Relaxed structures: YScO3

In YScO3, every Y atom was replaced by Ti, Ga or In. Each began in the structure of YScO3, and the atoms and the lattice relaxed within its symmetry.

YScO3 (Pmn21), relaxed in HSE06:
{"group": "Pmn2_1", "cell": {"a": 3.155, "b": 6.049, "c": 12.169}, "sites": [["O", "2a", 0, 0.138, 0.4347], ["O", "2a", 0, 0.256, 0.8855], ["O", "2a", 0, 0.4225, 0.277], ["O", "2a", 0, 0.6117, 0.0759], ["O", "2a", 0, 0.8181, 0.5956], ["O", "2a", 0, 0.8987, 0.2157], ["Sc", "2a", 0, 0.3745, 0.7168], ["Sc", "2a", 0, 0.9821, 0.045], ["Y", "2a", 0, 0.5376, 0.4629], ["Y", "2a", 0, 0.8852, 0.791]]}

ScTiO3 (Pmn21), relaxed in PBEsol:
{"group": "Pmn2_1", "cell": {"a": 2.918, "b": 5.814, "c": 11.343}, "sites": [["O", "2a", 0, 0.1159, 0.4215], ["O", "2a", 0, 0.3112, 0.9071], ["O", "2a", 0, 0.4204, 0.2784], ["O", "2a", 0, 0.6451, 0.071], ["O", "2a", 0, 0.758, 0.605], ["O", "2a", 0, 0.9364, 0.2248], ["Sc", "2a", 0, 0.0418, 0.0351], ["Sc", "2a", 0, 0.3399, 0.7172], ["Ti", "2a", 0, 0.4673, 0.4555], ["Ti", "2a", 0, 0.8306, 0.7844]]}

ScTiO3 (Pmn21), relaxed in r2SCAN:
{"group": "Pmn2_1", "cell": {"a": 2.932, "b": 5.847, "c": 11.42}, "sites": [["O", "2a", 0, 0.1149, 0.4222], ["O", "2a", 0, 0.3127, 0.9069], ["O", "2a", 0, 0.4198, 0.2781], ["O", "2a", 0, 0.6453, 0.0708], ["O", "2a", 0, 0.7602, 0.6055], ["O", "2a", 0, 0.9354, 0.225], ["Sc", "2a", 0, 0.0445, 0.0352], ["Sc", "2a", 0, 0.341, 0.7166], ["Ti", "2a", 0, 0.4655, 0.4545], ["Ti", "2a", 0, 0.8321, 0.7852]]}

ScGaO3 (Pmn21), unstable to distortion according to a learned potential, relaxed in PBEsol:
{"group": "Pmn2_1", "cell": {"a": 2.891, "b": 5.619, "c": 13.552}, "sites": [["Ga", "2a", 0, 0.4605, 0.4791], ["Ga", "2a", 0, 0.8448, 0.7415], ["O", "2a", 0, 0.1523, 0.433], ["O", "2a", 0, 0.3564, 0.9349], ["O", "2a", 0, 0.3969, 0.2542], ["O", "2a", 0, 0.6571, 0.0879], ["O", "2a", 0, 0.8645, 0.6033], ["O", "2a", 0, 0.9108, 0.256], ["Sc", "2a", 0, 0.0298, 0.0074], ["Sc", "2a", 0, 0.3415, 0.7029]]}

ScGaO3 (Pmn21), unstable to distortion according to a learned potential, relaxed in r2SCAN:
{"group": "Pmn2_1", "cell": {"a": 2.893, "b": 5.636, "c": 13.611}, "sites": [["Ga", "2a", 0, 0.4586, 0.4795], ["Ga", "2a", 0, 0.8458, 0.7404], ["O", "2a", 0, 0.1521, 0.434], ["O", "2a", 0, 0.3599, 0.9356], ["O", "2a", 0, 0.3941, 0.2538], ["O", "2a", 0, 0.6569, 0.0879], ["O", "2a", 0, 0.8606, 0.6031], ["O", "2a", 0, 0.9123, 0.255], ["Sc", "2a", 0, 0.0318, 0.0073], ["Sc", "2a", 0, 0.3434, 0.7033]]}

ScInO3 (Pmn21), relaxed in PBEsol:
{"group": "Pmn2_1", "cell": {"a": 3.067, "b": 6.073, "c": 11.819}, "sites": [["In", "2a", 0, 0.5237, 0.4684], ["In", "2a", 0, 0.8495, 0.7826], ["O", "2a", 0, 0.1331, 0.4269], ["O", "2a", 0, 0.2703, 0.8987], ["O", "2a", 0, 0.4358, 0.2778], ["O", "2a", 0, 0.6348, 0.0756], ["O", "2a", 0, 0.8031, 0.5969], ["O", "2a", 0, 0.9161, 0.2191], ["Sc", "2a", 0, 0.0046, 0.0335], ["Sc", "2a", 0, 0.3464, 0.7206]]}

ScInO3 (Pmn21), relaxed in r2SCAN:
{"group": "Pmn2_1", "cell": {"a": 3.071, "b": 6.096, "c": 11.857}, "sites": [["In", "2a", 0, 0.5224, 0.4691], ["In", "2a", 0, 0.8484, 0.7818], ["O", "2a", 0, 0.1323, 0.4263], ["O", "2a", 0, 0.2741, 0.8993], ["O", "2a", 0, 0.4344, 0.2777], ["O", "2a", 0, 0.6342, 0.0752], ["O", "2a", 0, 0.8022, 0.5966], ["O", "2a", 0, 0.9177, 0.2196], ["Sc", "2a", 0, 0.0056, 0.0329], ["Sc", "2a", 0, 0.3456, 0.7215]]}

ScInO3 (Pmn21), held on the lattice of YScO3, relaxed in HSE06:
{"group": "Pmn2_1", "cell": {"a": 3.155, "b": 6.049, "c": 12.169}, "sites": [["In", "2a", 0, 0.5157, 0.4739], ["In", "2a", 0, 0.8403, 0.7772], ["O", "2a", 0, 0.1408, 0.4235], ["O", "2a", 0, 0.2909, 0.9022], ["O", "2a", 0, 0.4353, 0.2704], ["O", "2a", 0, 0.642, 0.0741], ["O", "2a", 0, 0.818, 0.5929], ["O", "2a", 0, 0.919, 0.2253], ["Sc", "2a", 0, 0.3383, 0.7299], ["Sc", "2a", 0, 0.9982, 0.0305]]}

ScInO3 (Pmn21), held on the lattice of YScO3, relaxed in PBEsol:
{"group": "Pmn2_1", "cell": {"a": 3.149, "b": 5.975, "c": 12.146}, "sites": [["In", "2a", 0, 0.5192, 0.4685], ["In", "2a", 0, 0.8526, 0.7833], ["O", "2a", 0, 0.1385, 0.4264], ["O", "2a", 0, 0.2798, 0.8991], ["O", "2a", 0, 0.4334, 0.2731], ["O", "2a", 0, 0.6384, 0.0752], ["O", "2a", 0, 0.8109, 0.5953], ["O", "2a", 0, 0.9158, 0.2222], ["Sc", "2a", 0, 0.0018, 0.0349], ["Sc", "2a", 0, 0.3503, 0.722]]}

ScInO3 (Pmn21), held on the lattice of YScO3, relaxed in r2SCAN:
{"group": "Pmn2_1", "cell": {"a": 3.163, "b": 6.036, "c": 12.211}, "sites": [["In", "2a", 0, 0.5166, 0.4716], ["In", "2a", 0, 0.8455, 0.7799], ["O", "2a", 0, 0.1396, 0.4247], ["O", "2a", 0, 0.2871, 0.9009], ["O", "2a", 0, 0.4341, 0.2719], ["O", "2a", 0, 0.6401, 0.0746], ["O", "2a", 0, 0.8139, 0.5939], ["O", "2a", 0, 0.9187, 0.2239], ["Sc", "2a", 0, 0.0004, 0.0325], ["Sc", "2a", 0, 0.3436, 0.7263]]}
